Relaxed crystal structures

HfRh4In3 (I4/mmm), relaxed in r2SCAN:
{"group": "I4/mmm", "cell": {"a": 4.377, "c": 13.829}, "sites": [["Hf", "2a", 0, 0, 0], ["Rh", "8g", 0, 0.5, 0.1232], ["In", "2b", 0, 0, 0.5], ["In", "4e", 0, 0, 0.2507]]}

HfPtIn (F-43m), relaxed in r2SCAN:
{"group": "F-43m", "cell": {"a": 6.37}, "sites": [["Hf", "4a", 0, 0, 0], ["In", "4b", 0.5, 0.5, 0.5], ["Pt", "4c", 0.25, 0.25, 0.25]]}

Hf3Au4In5 (P-43m), relaxed in r2SCAN:
{"group": "P-43m", "cell": {"a": 6.466}, "sites": [["In", "1a", 0, 0, 0], ["Hf", "3c", 0, 0.5, 0.5], ["In", "1b", 0.5, 0.5, 0.5], ["In", "3d", 0.5, 0, 0], ["Au", "4e", 0.2565, 0.2565, 0.2565]]}

HfAgIn (F-43m), relaxed in r2SCAN:
{"group": "F-43m", "cell": {"a": 6.423}, "sites": [["Hf", "4a", 0, 0, 0], ["In", "4b", 0.5, 0.5, 0.5], ["Ag", "4c", 0.25, 0.25, 0.25]]}

Hf5Au6In7 (P3m1), relaxed in r2SCAN:
{"group": "P3m1", "cell": {"a": 4.542, "c": 22.535}, "sites": [["In", "1a", 0, 0, 0], ["Au", "1a", 0, 0, 0.1263], ["In", "1a", 0, 0, 0.2487], ["Hf", "1c", "2/3", "1/3", 0.1655], ["Au", "1c", "2/3", "1/3", 0.2893], ["In", "1c", "2/3", "1/3", 0.4127], ["Hf", "1b", "1/3", "2/3", 0.3303], ["Au", "1b", "1/3", "2/3", 0.4538], ["In", "1b", "1/3", "2/3", 0.577], ["Hf", "1a", 0, 0, 0.4948], ["Au", "1a", 0, 0, 0.6182], ["In", "1a", 0, 0, 0.7413], ["Hf", "1c", "2/3", "1/3", 0.6593], ["Au", "1c", "2/3", "1/3", 0.7833], ["In", "1c", "2/3", "1/3", 0.9079], ["Hf", "1b", "1/3", "2/3", 0.8222], ["Au", "1b", "1/3", "2/3", 0.9478], ["In", "1b", "1/3", "2/3", 0.0794]]}

HfCuIn (F-43m), relaxed in PBEsol:
{"group": "F-43m", "cell": {"a": 6.119}, "sites": [["Hf", "4a", 0, 0, 0], ["In", "4b", 0.5, 0.5, 0.5], ["Cu", "4c", 0.25, 0.25, 0.25]]}

Hf5Au4In3 (P-43m), relaxed in r2SCAN:
{"group": "P-43m", "cell": {"a": 6.465}, "sites": [["Hf", "1a", 0, 0, 0], ["Hf", "3c", 0, 0.5, 0.5], ["Hf", "1b", 0.5, 0.5, 0.5], ["In", "3d", 0.5, 0, 0], ["Au", "4e", 0.2532, 0.2532, 0.2532]]}

Hf3Au8In13 (R3m), relaxed in r2SCAN:
{"group": "R3m", "cell": {"a": 4.58, "c": 91.164}, "sites": [["Hf", "3a", 0, 0, 0], ["Au", "3a", 0, 0, 0.0305], ["In", "3a", 0, 0, 0.0609], ["In", "3a", 0, 0, 0.1226], ["Au", "3a", 0, 0, 0.1543], ["In", "3a", 0, 0, 0.1856], ["In", "3a", 0, 0, 0.25], ["Au", "3a", 0, 0, 0.2815], ["In", "3a", 0, 0, 0.3133], ["Hf", "3a", 0, 0, 0.3738], ["Au", "3a", 0, 0, 0.4042], ["In", "3a", 0, 0, 0.4348], ["In", "3a", 0, 0, 0.4982], ["Au", "3a", 0, 0, 0.5297], ["In", "3a", 0, 0, 0.5613], ["In", "3a", 0, 0, 0.6261], ["Au", "3a", 0, 0, 0.6571], ["In", "3a", 0, 0, 0.6874], ["Hf", "3a", 0, 0, 0.7472], ["Au", "3a", 0, 0, 0.7777], ["In", "3a", 0, 0, 0.8093], ["In", "3a", 0, 0, 0.874], ["Au", "3a", 0, 0, 0.9053], ["In", "3a", 0, 0, 0.9368]]}

HfPt3In5 (P3m1), relaxed in r2SCAN:
{"group": "P3m1", "cell": {"a": 4.534, "c": 11.005}, "sites": [["Hf", "1a", 0, 0, 0], ["Pt", "1a", 0, 0, 0.2446], ["In", "1a", 0, 0, 0.5019], ["In", "1c", "2/3", "1/3", 0.3257], ["Pt", "1c", "2/3", "1/3", 0.5786], ["In", "1c", "2/3", "1/3", 0.8326], ["In", "1b", "1/3", "2/3", 0.6731], ["Pt", "1b", "1/3", "2/3", 0.9218], ["In", "1b", "1/3", "2/3", 0.1683]]}

HfPt2In3 (R3m), relaxed in r2SCAN:
{"group": "R3m", "cell": {"a": 4.525, "c": 22.107}, "sites": [["Hf", "3a", 0, 0, 0], ["Pt", "3a", 0, 0, 0.1223], ["In", "3a", 0, 0, 0.2498], ["In", "3a", 0, 0, 0.5024], ["Pt", "3a", 0, 0, 0.6282], ["In", "3a", 0, 0, 0.7518]]}
